Monoclinic Mg4AgAu5InHg from first principles

Mg4AgAu5InHg was modelled from Mg2Ag3In (P-3m1; itself a constructed crystal) by making a 1 + 1 superlattice of In and Hg (10-10) planes ({211} on the underlying cubic axes), then replacing 83.3% of the Ag by Au in an ordered pattern.

Our DFT code relaxed the cell in r2SCAN, with our DFT code's soft PAW datasets, plane waves to 500 eV, Gaussian smearing of 0.1 eV. A copy was also relaxed with the machine-learned potential PET-MAD-S 1.6 and GAM (VASP).

Computing times, on virtual CPUs of a shared Intel Xeon server
Method | k-points | One run
r2SCAN (our DFT code) | 7×6×4 | 2.4 min on 2 CPUs
GAM (VASP) | 7×6×4 | not given
r2SCAN+SOC (our DFT code) | 7×6×4 | 2.8 min on 4 CPUs
PET-MAD-S 1.6 | n/a | under 1 s on 1 CPU
One run is the wall time to compute the 12-atom cell from scratch, at fixed geometry with those k-points, plus any analysis of its bands, orbitals and charges, which differs between methods.

r2SCAN: This metal's shear constants change too much with the k-mesh or smearing to give. GAM is a nonseparable gradient functional of the Minnesota family, made for molecules, including those with transition metals. The density of states is a broadened average over interpolated bands, and can be 20% or more from the value at the Fermi level itself.

Formation energy (eV/atom): r2SCAN gives −0.405, PET-MAD-S 1.6 gives −0.410, GAM gives −0.208
Volume per atom (Å³): r2SCAN gives 18.27, PET-MAD-S 1.6 gives 18.37, GAM gives 19.63
Bulk modulus (GPa): r2SCAN gives 90, PET-MAD-S 1.6 gives 80
Density of states within 0.4 eV of E_F (states/eV per atom): r2SCAN gives 0.24, GAM gives 0.27

It has no band gap in r2SCAN.

At 0 K, PBEsol in our DFT code finds no imaginary vibration at the zone centre. Its r2SCAN energy of mixing from Mg4Ag6InHg and Mg4Au6InHg in the P2/m structure is −17 meV/atom.

The crystal is monoclinic, P2/m (No. 10), with a = 5.776 Å, b = 4.701 Å, c = 8.077 Å, β = 90.5°. Its sites are Mg 2n (0.194, 1/2, 0.161), 2m (0.191, 0, 0.677); Au 1a (0, 0, 0), 2n (0.708, 1/2, 0.173), 2m (0.285, 0, 0.345); Ag 1f (0, 1/2, 1/2); Hg 1d (1/2, 0, 0); In 1h (1/2, 1/2, 1/2).